Relaxed structures from a DFT study of an adlayer of CH3CH(CH2)CH3 on Al-terminated θ-CuAl2(001)

They can include metastable forms and reference structures, such as a clean host or a free molecule. Learned potentials proposed many of the starting structures, and made any amorphous part.

A slab (Al64C32Cu24H72), relaxed in rev-vdW-DF2 with the first 48 atoms held:
192
Lattice="12.0884 0 0 0 12.0884 0 0 0 27.5" pbc="T T F"
Al 3.979 0.957 6
Al 10.023 0.957 6
Al 0.957 2.065 6
Al 7.001 2.065 6
Al 5.088 3.979 6
Al 11.132 3.979 6
Al 2.065 5.088 6
Al 8.11 5.088 6
Al 3.979 7.001 6
Al 10.023 7.001 6
Al 0.957 8.11 6
Al 7.001 8.11 6
Al 5.088 10.023 6
Al 11.132 10.023 6
Al 2.065 11.132 6
Al 8.11 11.132 6
Cu 0 0 7.218
Cu 6.044 0 7.218
Cu 3.022 3.022 7.218
Cu 9.066 3.022 7.218
Cu 0 6.044 7.218
Cu 6.044 6.044 7.218
Cu 3.022 9.066 7.218
Cu 9.066 9.066 7.218
Al 2.065 0.957 8.435
Al 8.11 0.957 8.435
Al 5.088 2.065 8.435
Al 11.132 2.065 8.435
Al 0.957 3.979 8.435
Al 7.001 3.979 8.435
Al 3.979 5.088 8.435
Al 10.023 5.088 8.435
Al 2.065 7.001 8.435
Al 8.11 7.001 8.435
Al 5.088 8.11 8.435
Al 11.132 8.11 8.435
Al 0.957 10.023 8.435
Al 7.001 10.023 8.435
Al 3.979 11.132 8.435
Al 10.023 11.132 8.435
Cu 0 0 9.653
Cu 6.044 0 9.653
Cu 3.022 3.022 9.653
Cu 9.066 3.022 9.653
Cu 0 6.044 9.653
Cu 6.044 6.044 9.653
Cu 3.022 9.066 9.653
Cu 9.066 9.066 9.653
Al 0.917 2.128 10.703
Al 6.971 2.079 10.743
Al 5.147 9.972 10.711
Al 10 0.877 10.835
Al 8.172 5.112 10.765
Al 3.955 6.948 10.792
Al 7.05 8.103 10.779
Al 2.07 11.139 10.771
Al 4.015 1.021 10.879
Al 5.055 4.009 10.851
Al 11.101 4.045 10.854
Al 2.006 5.026 10.911
Al 10.118 7.078 10.875
Al 0.933 8.12 10.887
Al 11.133 10.021 10.949
Al 8.093 11.052 10.912
Cu 9.07 3.018 12.089
Cu 6.031 6.003 12.126
Cu 3.034 9.046 12.09
Cu 12.082 12.036 12.123
Cu 6.059 12.076 12.127
Cu 3.115 3.082 12.226
Cu 12.081 6.01 12.262
Cu 9.148 9.066 12.261
Al 11.391 2.245 12.899
Al 8.219 6.749 12.948
Al 5.365 8.321 12.944
Al 3.978 11.159 12.921
Al 8.183 0.891 13.004
Al 2.07 0.997 12.995
Al 6.816 3.7 12.987
Al 2.284 6.839 13.01
Al 1.408 10.428 13.479
Al 1.223 4.073 13.614
Al 10.073 4.73 13.627
Al 7.26 10.229 13.58
Al 10.153 11.138 13.572
Al 4.977 1.79 13.656
Al 4.193 5.066 13.728
Al 10.677 7.507 13.71
H 10.613 0.814 15.114
H 7.574 5.423 15.144
H 4.16 10.987 15.112
H 1.669 8.742 15.345
H 1.089 1.642 15.428
H 10.286 2.938 15.417
H 5.567 6.131 15.442
H 3.892 9.243 15.39
C 1.412 9.816 15.4
H 11.867 11.737 15.408
C 10.772 11.838 15.392
H 3.247 1.256 15.475
C 10.043 4.008 15.524
H 7.14 7.857 15.491
C 7.17 10.715 15.538
C 4.247 1.718 15.551
C 1.325 4.461 15.588
C 4.934 5.245 15.625
C 10.428 8.081 15.638
H 9.329 8.178 15.575
H 6.155 11.138 15.577
H 4.054 2.8 15.675
H 5.639 4.402 15.71
H 0.401 5.04 15.74
H 2.12 5.207 15.715
H 10.784 9.12 15.728
H 7.835 11.574 15.715
H 0.395 9.866 15.796
C 3.824 10.236 15.856
H 6.943 1.573 16.09
H 8.126 3.307 16.147
H 10.9 4.443 16.053
C 8.037 5.427 16.144
H 2.98 7.05 16.114
H 5.613 8.484 16.113
H 8.7 6.294 16.192
C 2.411 10.514 16.341
H 2.228 11.605 16.305
C 0.776 2.075 16.396
H 11.779 2.198 16.354
C 8.793 4.143 16.404
H 0.81 7.074 16.426
C 6.672 8.356 16.356
H 8.93 1.317 16.633
H 5.076 0.117 16.728
H 2.546 3.143 16.737
C 1.478 3.388 16.68
H 10.572 6.217 16.704
H 8.427 9.45 16.717
C 7.354 9.68 16.654
H 4.551 10.281 16.673
C 4.942 1.203 16.815
H 9.387 10.865 16.753
C 10.178 11.616 16.806
H 7.236 5.57 16.873
C 10.788 7.275 16.902
C 6.32 1.815 16.965
H 6.249 2.909 17.032
C 4.2 5.436 16.965
C 3.507 6.792 17.047
H 3.443 4.652 17.059
H 1.003 1.333 17.177
H 4.245 7.582 17.239
H 6.744 7.674 17.214
C 0.17 7.352 17.271
C 9.582 0.815 17.358
H 10.394 1.506 17.617
H 0.453 8.361 17.591
H 11.593 10.133 17.564
C 2.355 10.092 17.822
C 11.186 11.111 17.832
H 6.837 1.455 17.866
C 9.107 4.071 17.909
H 2.776 6.816 17.868
H 2.615 9.032 17.939
H 12.022 11.818 17.94
H 3.105 1.019 18.006
H 8.87 7.506 17.963
C 6.954 10.21 18.04
C 4.117 1.444 18.088
C 1.066 3.9 18.068
H 12.084 4.159 18.093
H 0.39 6.666 18.102
C 9.942 7.687 18.119
H 5.867 10.367 18.127
H 9.736 3.215 18.173
H 5.633 4.341 18.244
H 9.633 4.982 18.232
C 5.085 5.292 18.218
H 9.003 0.634 18.278
H 4.015 2.52 18.301
H 5.816 6.111 18.301
H 1.379 10.258 18.286
H 7.444 11.17 18.256
H 1.636 4.795 18.356
H 10.074 8.753 18.354
H 3.095 10.678 18.392
H 8.177 4.004 18.498
H 1.242 3.127 18.836
H 7.244 9.494 18.827
H 10.706 11.01 18.82
H 4.609 0.979 18.959
H 10.251 7.113 19.009
H 4.452 5.333 19.121

A slab (Al64C32Cu24H72), relaxed in rev-vdW-DF2 with the first 48 atoms held:
192
Lattice="12.0884 0 0 0 12.0884 0 0 0 27.5" pbc="T T F"
Al 3.979 0.957 6
Al 10.023 0.957 6
Al 0.957 2.065 6
Al 7.001 2.065 6
Al 5.088 3.979 6
Al 11.132 3.979 6
Al 2.065 5.088 6
Al 8.11 5.088 6
Al 3.979 7.001 6
Al 10.023 7.001 6
Al 0.957 8.11 6
Al 7.001 8.11 6
Al 5.088 10.023 6
Al 11.132 10.023 6
Al 2.065 11.132 6
Al 8.11 11.132 6
Cu 0 0 7.218
Cu 6.044 0 7.218
Cu 3.022 3.022 7.218
Cu 9.066 3.022 7.218
Cu 0 6.044 7.218
Cu 6.044 6.044 7.218
Cu 3.022 9.066 7.218
Cu 9.066 9.066 7.218
Al 2.065 0.957 8.435
Al 8.11 0.957 8.435
Al 5.088 2.065 8.435
Al 11.132 2.065 8.435
Al 0.957 3.979 8.435
Al 7.001 3.979 8.435
Al 3.979 5.088 8.435
Al 10.023 5.088 8.435
Al 2.065 7.001 8.435
Al 8.11 7.001 8.435
Al 5.088 8.11 8.435
Al 11.132 8.11 8.435
Al 0.957 10.023 8.435
Al 7.001 10.023 8.435
Al 3.979 11.132 8.435
Al 10.023 11.132 8.435
Cu 0 0 9.653
Cu 6.044 0 9.653
Cu 3.022 3.022 9.653
Cu 9.066 3.022 9.653
Cu 0 6.044 9.653
Cu 6.044 6.044 9.653
Cu 3.022 9.066 9.653
Cu 9.066 9.066 9.653
Al 6.99 2.031 10.73
Al 10.004 0.9 10.798
Al 0.959 2.098 10.757
Al 5.06 3.981 10.771
Al 11.106 4.016 10.846
Al 8.172 5.104 10.813
Al 3.951 6.927 10.767
Al 0.926 8.109 10.759
Al 7.009 8.141 10.759
Al 2.13 11.152 10.793
Al 4.066 1.018 10.868
Al 2.019 5.008 10.893
Al 10.09 7.055 10.894
Al 5.067 10.056 10.854
Al 11.093 10.059 10.854
Al 8.06 11.063 10.912
Cu 9.07 3.007 12.101
Cu 6.045 5.965 12.117
Cu 3.029 9.039 12.099
Cu 0.029 12.062 12.133
Cu 12.085 6.011 12.216
Cu 9.133 9.098 12.232
Cu 3.107 3.049 12.259
Cu 6.026 12.041 12.253
Al 2.276 0.755 12.948
Al 6.702 3.567 12.897
Al 5.348 8.239 12.931
Al 8.306 0.815 13.027
Al 11.443 2.268 12.966
Al 2.286 6.834 12.985
Al 8.243 6.838 12.98
Al 0.754 9.711 12.992
Al 10.115 4.877 13.522
Al 7.252 10.138 13.614
Al 4.085 10.799 13.603
Al 1.265 4.184 13.657
Al 4.287 4.964 13.741
Al 10.958 7.802 13.683
Al 10.26 11.11 13.721
Al 4.852 1.671 13.798
H 7.433 4.444 14.769
H 1.605 11.684 15.12
H 4.57 6.765 15.266
H 11.623 0.145 15.418
H 10.108 3.152 15.373
C 10.078 4.255 15.445
H 7.193 7.734 15.355
H 4.187 9.006 15.409
H 7.876 2.875 15.517
H 5.942 5.729 15.509
C 3.981 10.086 15.503
H 1.036 1.909 15.609
C 1.399 4.72 15.605
C 4.845 5.731 15.565
H 9.318 7.494 15.576
C 10.356 7.859 15.616
C 7.377 10.537 15.586
C 11.031 11.319 15.606
H 3.407 2.16 15.721
C 7.665 3.935 15.727
H 0.505 5.356 15.702
H 2.235 5.429 15.701
H 10.275 8.954 15.738
H 11.774 10.507 15.682
H 8.174 11.281 15.71
C 4.504 2.044 15.771
H 6.452 11.111 15.754
H 4.887 3.074 15.889
H 11.014 4.551 15.926
H 1.999 9.49 16.035
H 9.063 1.004 16.116
H 0.977 7.568 16.119
H 4.837 10.496 16.055
C 2.055 11.617 16.124
H 2.779 0.34 16.216
H 6.77 3.997 16.342
C 8.88 4.621 16.32
H 8.706 5.712 16.278
C 6.857 8.138 16.328
H 5.771 8.255 16.269
C 2.712 10.271 16.345
H 11.711 2.636 16.391
H 6.976 1.072 16.508
C 0.689 2.43 16.517
H 8.612 9.215 16.717
C 7.542 9.447 16.659
H 4.664 0.164 16.818
H 2.524 3.399 16.848
C 1.472 3.705 16.759
H 11.096 6.194 16.763
H 1.254 11.789 16.846
H 3.012 7.248 16.852
C 11.042 7.287 16.86
C 10.299 11.486 16.949
C 9.618 0.757 17.035
C 4.873 1.224 17.022
C 4.36 5.528 17.03
C 0.368 7.817 17.003
H 9.538 10.703 17.037
H 3.594 4.747 17.057
H 7.074 7.375 17.092
H 0.353 8.911 17.099
H 10.375 1.537 17.179
C 6.349 1.312 17.373
H 0.802 1.741 17.366
C 3.737 6.82 17.556
H 6.63 2.314 17.727
H 4.529 7.562 17.725
C 9.076 4.24 17.794
H 8.921 0.808 17.883
H 9.175 3.153 17.914
H 5.787 4.084 17.901
H 0.871 7.409 17.891
C 2.984 10.12 17.852
C 5.426 5.107 18.049
H 6.292 5.785 18.035
H 2.961 1.448 18.095
C 1.072 4.316 18.109
H 0.003 4.577 18.121
H 9.217 7.19 18.079
C 10.244 7.579 18.141
H 3.513 9.194 18.096
C 7.116 9.918 18.057
H 6.046 10.181 18.08
H 6.594 0.603 18.176
C 4.036 1.62 18.25
H 9.98 4.707 18.208
H 11.752 10.39 18.2
H 3.598 10.96 18.211
C 11.19 11.333 18.195
H 11.909 0.073 18.287
H 1.642 5.228 18.328
H 10.184 8.662 18.333
H 8.223 4.569 18.407
H 2.043 10.136 18.425
H 7.688 10.802 18.376
H 4.175 2.683 18.498
H 3.229 6.662 18.521
H 7.283 9.123 18.803
H 1.248 3.598 18.928
H 10.729 7.113 19.015
H 4.345 1.032 19.13
H 4.994 5.144 19.063
H 10.562 11.349 19.102

A slab (Al64C36Cu24H81), relaxed in rev-vdW-DF2 with the first 48 atoms held:
205
Lattice="12.0884 0 0 0 12.0884 0 0 0 27.5" pbc="T T F"
Al 3.979 0.957 6
Al 10.023 0.957 6
Al 0.957 2.065 6
Al 7.001 2.065 6
Al 5.088 3.979 6
Al 11.132 3.979 6
Al 2.065 5.088 6
Al 8.11 5.088 6
Al 3.979 7.001 6
Al 10.023 7.001 6
Al 0.957 8.11 6
Al 7.001 8.11 6
Al 5.088 10.023 6
Al 11.132 10.023 6
Al 2.065 11.132 6
Al 8.11 11.132 6
Cu 0 0 7.218
Cu 6.044 0 7.218
Cu 3.022 3.022 7.218
Cu 9.066 3.022 7.218
Cu 0 6.044 7.218
Cu 6.044 6.044 7.218
Cu 3.022 9.066 7.218
Cu 9.066 9.066 7.218
Al 2.065 0.957 8.435
Al 8.11 0.957 8.435
Al 5.088 2.065 8.435
Al 11.132 2.065 8.435
Al 0.957 3.979 8.435
Al 7.001 3.979 8.435
Al 3.979 5.088 8.435
Al 10.023 5.088 8.435
Al 2.065 7.001 8.435
Al 8.11 7.001 8.435
Al 5.088 8.11 8.435
Al 11.132 8.11 8.435
Al 0.957 10.023 8.435
Al 7.001 10.023 8.435
Al 3.979 11.132 8.435
Al 10.023 11.132 8.435
Cu 0 0 9.653
Cu 6.044 0 9.653
Cu 3.022 3.022 9.653
Cu 9.066 3.022 9.653
Cu 0 6.044 9.653
Cu 6.044 6.044 9.653
Cu 3.022 9.066 9.653
Cu 9.066 9.066 9.653
Al 6.958 2.116 10.649
Al 2.14 5.126 10.741
Al 0.976 8.143 10.711
Al 11.145 10.031 10.732
Al 2.059 11.088 10.733
Al 8.183 11.254 10.663
Al 4.006 0.948 10.818
Al 8.067 5.151 10.795
Al 10.017 7.034 10.778
Al 6.989 8.09 10.849
Al 5.084 10.046 10.841
Al 0.935 2.067 10.915
Al 11.146 3.966 10.881
Al 4.099 7.061 10.916
Al 5.008 4.077 10.977
Al 10.144 1.195 11.062
Cu 9.104 9.104 12.044
Cu 3.039 2.964 12.141
Cu 8.854 3.216 12.129
Cu 0.052 6.076 12.088
Cu 6.055 0.015 12.168
Cu 3.075 9.154 12.236
Cu 0.031 11.916 12.169
Cu 6.035 6.021 12.364
Al 2.309 0.619 12.886
Al 9.957 5.356 12.937
Al 2.241 6.971 12.93
Al 11.471 8.427 12.889
Al 9.633 11.343 12.92
Al 6.847 9.838 12.97
Al 6.613 2.237 13.244
Al 1.518 4.419 13.362
Al 8.074 7.277 13.354
Al 4.286 10.932 13.633
Al 4.931 7.899 13.817
Al 9.359 1.718 13.93
Al 4.651 3.974 13.89
Al 1.218 10.208 13.867
Al 7.64 4.632 14.077
Al 7.312 12.055 14.554
H 11.895 0.629 14.689
H 9.935 9.65 14.702
H 12.05 3.255 14.796
H 2.975 1.599 15.073
C 0.763 3.94 15.114
H 10.73 7.413 15.121
C 7.82 7.829 15.249
H 1.464 6.649 15.269
H 7.039 8.605 15.283
H 2.043 0.141 15.513
H 11.402 5.418 15.465
H 10.653 11.796 15.547
H 1.524 3.313 15.593
H 10.246 3.419 15.591
H 3.616 6.829 15.638
C 11.529 0.355 15.693
C 10.033 2.345 15.709
H 3.099 4.74 15.683
H 7.368 6.941 15.715
H 1.613 8.691 15.731
H 12.041 9.189 15.682
C 9.476 9.67 15.705
H 8.642 10.383 15.693
C 4.265 10.98 15.656
C 4.114 4.351 15.836
C 4.319 7.663 15.765
C 0.97 9.582 15.831
C 2.75 0.891 15.891
H 3.671 8.538 15.894
H 3.423 10.301 15.864
C 0.189 5.045 16.023
H 5.164 10.48 16.041
H 7.256 3.299 16.084
C 7.486 4.38 16.116
H 4.713 5.239 16.061
H 9.775 6.287 16.099
C 10.145 7.314 16.054
C 9 8.293 16.084
C 1.13 6.218 16.228
H 0.213 11.86 16.188
H 4.885 0.841 16.256
H 9.107 2.317 16.291
H 6.508 4.847 16.281
C 4.007 0.19 16.419
H 12.057 2.241 16.436
H 10.222 10.037 16.407
C 11.165 1.604 16.457
C 7.538 0.262 16.597
H 8.632 0.397 16.587
H 7.127 1.29 16.625
H 2.222 1.454 16.67
H 4.17 2.385 16.731
H 2.021 5.918 16.79
H 5.889 6.654 16.839
H 0.647 7.019 16.796
H 10.834 7.478 16.891
H 6.451 9.156 16.938
H 9.429 4.774 16.97
C 4.098 3.409 17.084
C 5.121 7.406 17.068
H 8.665 8.351 17.134
H 1.911 3.338 17.334
C 8.407 4.669 17.344
C 1.092 10.105 17.298
H 1.422 11.155 17.293
H 11.105 3.817 17.448
C 11.79 4.662 17.436
H 7.876 6.807 17.519
H 3.097 9.301 17.615
H 6.163 3.108 17.696
C 5.828 8.618 17.657
H 6.232 11.061 17.744
H 11.107 10.727 17.754
C 3.84 0.009 17.945
C 10.93 1.302 17.942
C 2.816 3.494 17.921
H 11.266 5.522 17.881
H 3.665 5.986 17.904
H 8.498 9.903 17.858
C 7.138 11.645 17.924
H 8.527 2.552 18.01
H 10.046 0.673 18.108
C 5.258 3.589 18.058
H 0.536 4.431 18.107
C 8.067 5.935 18.138
C 2.116 9.308 18.095
H 5.091 9.325 18.064
C 11.887 10.057 18.122
H 5.485 4.642 18.247
C 4.285 6.826 18.221
H 1.776 8.268 18.199
H 11.479 9.034 18.165
H 2.809 11.831 18.2
H 11.803 0.767 18.35
C 8.468 3.565 18.415
H 2.721 4.462 18.434
H 4.492 11.324 18.364
H 4.059 0.949 18.468
H 10.8 2.212 18.539
H 6.471 8.311 18.497
C 8.186 10.705 18.524
H 6.118 1.336 18.719
H 2.832 2.723 18.708
H 3.634 7.581 18.67
H 7.176 5.772 18.762
H 8.898 6.18 18.822
H 9.084 11.261 18.83
C 6.819 0.563 19.038
H 5.007 3.134 19.03
H 9.358 3.727 19.044
H 4.953 6.472 19.023
H 7.599 3.605 19.085
H 2.242 9.724 19.108
H 0.015 10.365 19.158
H 7.736 1.059 19.389
H 7.776 10.236 19.433
H 6.377 0.039 19.901

A slab (Al64C36Cu24H81), relaxed in rev-vdW-DF2 with the first 48 atoms held:
205
Lattice="12.0884 0 0 0 12.0884 0 0 0 27.5" pbc="T T F"
Al 3.979 0.957 6
Al 10.023 0.957 6
Al 0.957 2.065 6
Al 7.001 2.065 6
Al 5.088 3.979 6
Al 11.132 3.979 6
Al 2.065 5.088 6
Al 8.11 5.088 6
Al 3.979 7.001 6
Al 10.023 7.001 6
Al 0.957 8.11 6
Al 7.001 8.11 6
Al 5.088 10.023 6
Al 11.132 10.023 6
Al 2.065 11.132 6
Al 8.11 11.132 6
Cu 0 0 7.218
Cu 6.044 0 7.218
Cu 3.022 3.022 7.218
Cu 9.066 3.022 7.218
Cu 0 6.044 7.218
Cu 6.044 6.044 7.218
Cu 3.022 9.066 7.218
Cu 9.066 9.066 7.218
Al 2.065 0.957 8.435
Al 8.11 0.957 8.435
Al 5.088 2.065 8.435
Al 11.132 2.065 8.435
Al 0.957 3.979 8.435
Al 7.001 3.979 8.435
Al 3.979 5.088 8.435
Al 10.023 5.088 8.435
Al 2.065 7.001 8.435
Al 8.11 7.001 8.435
Al 5.088 8.11 8.435
Al 11.132 8.11 8.435
Al 0.957 10.023 8.435
Al 7.001 10.023 8.435
Al 3.979 11.132 8.435
Al 10.023 11.132 8.435
Cu 0 0 9.653
Cu 6.044 0 9.653
Cu 3.022 3.022 9.653
Cu 9.066 3.022 9.653
Cu 0 6.044 9.653
Cu 6.044 6.044 9.653
Cu 3.022 9.066 9.653
Cu 9.066 9.066 9.653
Al 3.897 6.896 10.64
Al 0.888 2.122 10.702
Al 6.96 2.064 10.687
Al 5.058 3.995 10.716
Al 8.213 5.143 10.694
Al 5.146 9.938 10.742
Al 3.966 0.969 10.785
Al 2.023 11.102 10.818
Al 8.187 11.203 10.805
Al 10.07 1 10.891
Al 11.094 4.088 10.866
Al 1.989 4.979 10.901
Al 10.209 7.119 10.889
Al 7.109 8.016 10.876
Al 0.941 8.119 10.897
Al 11.103 10.038 10.896
Cu 3.059 8.997 12.088
Cu 9.127 9.075 12.141
Cu 6.02 12.075 12.075
Cu 3.144 3.084 12.221
Cu 9.102 3.175 12.165
Cu 6.193 5.92 12.169
Cu 12.051 11.978 12.219
Cu 0.097 5.991 12.367
Al 6.621 3.567 12.792
Al 5.136 7.949 12.937
Al 6.969 9.912 12.896
Al 3.886 11.186 12.886
Al 2 1.02 12.968
Al 8.18 1.007 12.977
Al 11.403 2.33 12.973
Al 8.556 6.604 12.966
Al 2.55 6.656 12.976
Al 1.382 10.131 13.56
Al 4.626 1.585 13.706
Al 1.34 4.1 13.713
Al 10.782 10.066 13.774
Al 10.302 4.827 13.953
Al 4.549 5.016 14.016
Al 12.029 7.6 14.294
C 5.984 9.156 14.633
H 6.657 0.651 14.809
H 4.914 8.93 14.828
C 7.756 0.701 14.902
H 6.626 2.93 14.86
H 8.261 3.647 14.858
H 3.159 8.238 14.864
H 8.865 8.231 14.908
H 5.953 10.246 14.866
H 8.044 11.781 15.225
H 9.831 11.827 15.154
H 1.435 1.647 15.293
H 8.397 9.889 15.279
H 10.098 2.209 15.378
H 11.528 11.785 15.407
C 7.527 3.102 15.471
H 6.75 7.361 15.501
C 1.779 10.558 15.502
C 10.623 11.163 15.51
H 3.579 2.457 15.621
C 8.293 8.849 15.615
H 1.895 11.649 15.581
C 4.463 1.807 15.72
C 1.626 4.438 15.694
C 6.831 8.441 15.696
H 2.566 5.003 15.814
C 8.077 1.766 15.95
H 0.842 5.172 15.924
H 6.241 5.406 15.863
C 2.928 8.366 15.933
H 11.965 2.143 15.966
H 5.259 2.489 16.036
C 10.508 4.768 16.009
C 5.147 5.376 15.987
H 4.845 6.438 15.952
H 0.82 10.348 15.989
H 3.855 10.28 15.988
H 11.138 5.665 16.062
H 8.315 6.334 16.07
H 1.969 7.869 16.101
C 0.935 2.009 16.213
H 11.184 3.929 16.201
H 10.697 8.005 16.228
C 9.553 1.864 16.272
H 7.196 3.763 16.265
C 11.786 7.833 16.341
C 2.883 9.843 16.282
H 5.921 11.589 16.295
H 3.443 0.082 16.436
H 0.12 8.848 16.378
H 3.68 7.819 16.51
H 9.969 0.909 16.556
H 8.771 8.777 16.595
C 1.608 3.275 16.713
C 4.206 0.763 16.824
H 7.55 1.499 16.883
H 2.654 3.001 16.856
H 8.702 4.078 16.936
H 1.004 1.2 16.951
C 10.42 10.806 17.031
H 8.192 11.009 17.011
H 9.753 2.55 17.094
C 9.441 4.847 17.128
C 8.695 6.16 17.086
C 6.331 8.713 17.119
H 10.573 9.729 17.131
H 5.257 8.542 17.236
C 5.434 12.022 17.176
H 3.858 4.274 17.369
C 4.789 4.856 17.422
H 9.349 6.996 17.353
H 6.541 9.749 17.406
H 1.841 6.247 17.514
H 6.179 0.544 17.709
H 6.026 3.008 17.661
H 11.448 6.223 17.71
C 11.965 7.185 17.741
C 9.047 11.1 17.685
H 0.397 11.281 17.663
H 7.847 6.171 17.785
H 6.86 8.065 17.831
C 2.724 10.044 17.797
H 5.15 11.206 17.853
H 11.302 0.469 18.008
H 3.836 6.754 18.035
C 11.45 11.468 17.963
H 9.012 0.021 18.122
C 1.116 3.651 18.118
C 5.843 3.982 18.125
H 0.212 4.263 18.084
H 1.756 9.653 18.133
H 2.747 11.105 18.072
C 3.672 1.322 18.171
H 2.58 1.393 18.203
H 6.801 4.516 18.201
C 1.29 6.872 18.221
H 4.08 2.311 18.405
C 4.54 6.008 18.412
H 1.874 7.777 18.416
H 3.513 9.525 18.367
H 8.885 10.394 18.517
C 9.876 4.537 18.579
H 10.238 8.254 18.641
H 0.888 2.749 18.71
H 10.372 3.56 18.672
H 1.883 4.216 18.665
H 5.483 6.519 18.655
C 11.29 8.01 18.854
H 3.969 0.654 18.996
H 10.541 5.288 19.025
H 11.827 8.954 19.024
H 11.321 11.087 18.99
H 5.512 3.783 19.157
H 8.971 4.502 19.209
H 1.23 6.322 19.173
H 4.126 5.614 19.354
H 11.311 7.447 19.802

A slab (Al64C36Cu24H81), relaxed in rev-vdW-DF2 with the first 48 atoms held:
205
Lattice="12.0884 0 0 0 12.0884 0 0 0 27.5" pbc="T T F"
Al 3.979 0.957 6
Al 10.023 0.957 6
Al 0.957 2.065 6
Al 7.001 2.065 6
Al 5.088 3.979 6
Al 11.132 3.979 6
Al 2.065 5.088 6
Al 8.11 5.088 6
Al 3.979 7.001 6
Al 10.023 7.001 6
Al 0.957 8.11 6
Al 7.001 8.11 6
Al 5.088 10.023 6
Al 11.132 10.023 6
Al 2.065 11.132 6
Al 8.11 11.132 6
Cu 0 0 7.218
Cu 6.044 0 7.218
Cu 3.022 3.022 7.218
Cu 9.066 3.022 7.218
Cu 0 6.044 7.218
Cu 6.044 6.044 7.218
Cu 3.022 9.066 7.218
Cu 9.066 9.066 7.218
Al 2.065 0.957 8.435
Al 8.11 0.957 8.435
Al 5.088 2.065 8.435
Al 11.132 2.065 8.435
Al 0.957 3.979 8.435
Al 7.001 3.979 8.435
Al 3.979 5.088 8.435
Al 10.023 5.088 8.435
Al 2.065 7.001 8.435
Al 8.11 7.001 8.435
Al 5.088 8.11 8.435
Al 11.132 8.11 8.435
Al 0.957 10.023 8.435
Al 7.001 10.023 8.435
Al 3.979 11.132 8.435
Al 10.023 11.132 8.435
Cu 0 0 9.653
Cu 6.044 0 9.653
Cu 3.022 3.022 9.653
Cu 9.066 3.022 9.653
Cu 0 6.044 9.653
Cu 6.044 6.044 9.653
Cu 3.022 9.066 9.653
Cu 9.066 9.066 9.653
Al 7.023 2.084 10.687
Al 2.109 5.098 10.745
Al 11.149 10.026 10.742
Al 8.12 11.192 10.69
Al 10.044 1.062 10.842
Al 0.923 2.124 10.848
Al 5.061 4.041 10.793
Al 9.952 6.943 10.783
Al 4.073 7.039 10.837
Al 0.973 8.133 10.759
Al 5.067 10.031 10.8
Al 2.006 11.043 10.841
Al 3.971 0.912 10.879
Al 11.124 3.977 10.885
Al 6.97 8.064 10.855
Al 8.001 5.011 10.954
Cu 9.039 9.058 12.038
Cu 0.052 6.07 12.101
Cu 6.083 0.084 12.173
Cu 3.129 3.004 12.182
Cu 3.042 9.062 12.195
Cu 11.963 12.076 12.174
Cu 8.966 2.996 12.29
Cu 5.972 6.005 12.402
Al 2.103 0.742 12.859
Al 5.692 2.491 12.92
Al 2.42 6.824 12.945
Al 11.349 8.345 12.868
Al 6.775 9.863 12.924
Al 9.641 11.3 12.871
Al 9.941 5.265 13.011
Al 1.501 4.439 13.366
Al 8.057 7.185 13.381
Al 4.172 10.98 13.387
Al 10.514 1.58 13.664
Al 1.17 10.126 13.742
Al 4.905 7.988 13.812
Al 7.537 4.33 14.046
Al 7.708 0.774 14.052
Al 4.294 4.577 14.054
H 3.685 1.259 14.406
H 9.444 9.733 14.509
H 1.133 1.509 14.851
H -0.001 3.4 14.952
H 10.572 7.657 15.105
C 0.781 4.146 15.165
C 7.762 7.751 15.27
H 6.838 8.344 15.278
H 0.428 12.04 15.319
C 3.97 1.482 15.446
H 4.84 2.149 15.369
H 1.512 6.852 15.4
C 3.939 11.039 15.381
H 11.382 5.622 15.459
C 9.073 9.855 15.538
H 11.599 10.027 15.453
H 8.154 10.462 15.503
H 2.875 10.779 15.518
H 0.552 8.645 15.579
C 0.855 0.878 15.719
C 10.641 1.738 15.69
H 1.586 3.618 15.698
H 3.682 6.929 15.743
C 0.552 9.738 15.686
H 7.513 6.805 15.758
C 4.258 7.859 15.762
H 3.479 8.63 15.794
H 4.507 10.195 15.772
H 9.998 0.879 15.937
H 3.158 2.082 15.861
H 10.057 2.638 15.943
H 6.503 1.672 16.044
C 0.16 5.244 16.032
C 7.462 1.133 16.069
C 7.378 4.47 16.1
C 4.149 4.658 16.149
H 6.647 5.288 16.145
C 10.09 7.645 16.102
C 8.825 8.469 16.086
H 9.833 10.406 16.094
C 4.288 0.191 16.194
H 8.196 1.931 16.213
H 3.147 5.101 16.172
H 5.373 0.157 16.302
H 1.769 0.643 16.259
H 4.832 5.5 16.298
C 1.079 6.414 16.314
H 9.861 6.604 16.33
H 6.79 3.582 16.365
C 11.924 1.644 16.526
H 0.235 2.648 16.642
H 9.426 4.898 16.647
H 6.362 9.589 16.578
H 0.532 7.196 16.849
H 10.819 8.015 16.821
H 5.883 7.071 16.9
H 1.908 6.115 16.969
H 6.933 11.362 17.042
H 4.764 2.787 17.121
C 5.11 7.837 17.06
H 8.478 8.581 17.133
C 8.48 4.723 17.177
C 0.814 10.111 17.169
H 0.942 11.197 17.222
H 9.537 11.665 17.235
C 7.429 0.21 17.328
H 11.03 3.947 17.344
H 2.964 9.703 17.277
H 2.228 2.87 17.394
C 4.281 3.73 17.402
C 11.745 4.769 17.404
C 5.838 9.132 17.425
C 3.703 0.144 17.62
H 7.764 6.791 17.624
H 2.631 12.015 17.628
H 9.062 2.641 17.677
H 1.923 8.374 17.815
C 2.036 9.464 17.795
H 5.133 9.873 17.82
H 10.751 10.062 17.77
H 11.258 5.603 17.935
C 11.768 1.163 17.973
C 2.925 3.415 18.041
H 0.493 4.436 18.033
C 8.769 11.927 17.958
H 11.364 0.153 18.066
C 8.696 3.557 18.147
C 8.233 5.934 18.111
C 11.743 9.78 18.136
H 3.845 1.09 18.15
H 5.758 1.399 18.156
H 5.994 4.863 18.187
H 3.647 6.596 18.158
H 6.578 8.94 18.22
H 4.186 11.452 18.221
H 2.445 4.359 18.339
C 4.359 7.411 18.336
H 11.723 8.706 18.38
C 6.614 0.813 18.493
H 0.663 1.182 18.474
H 11.107 1.842 18.533
C 5.134 4.299 18.548
H 9.188 6.274 18.543
H 9.159 0.672 18.556
H 8.638 11.069 18.64
H 7.752 3.328 18.654
H 3.816 8.25 18.783
H 2.145 9.802 18.84
H 9.425 3.845 18.922
H 3.056 2.822 18.961
H 7.594 5.646 18.958
H 7.245 1.47 19.105
H 5.088 7.069 19.085
H 11.909 10.309 19.089
H 6.245 0.014 19.156
H 5.502 3.474 19.178
H 4.544 4.957 19.198
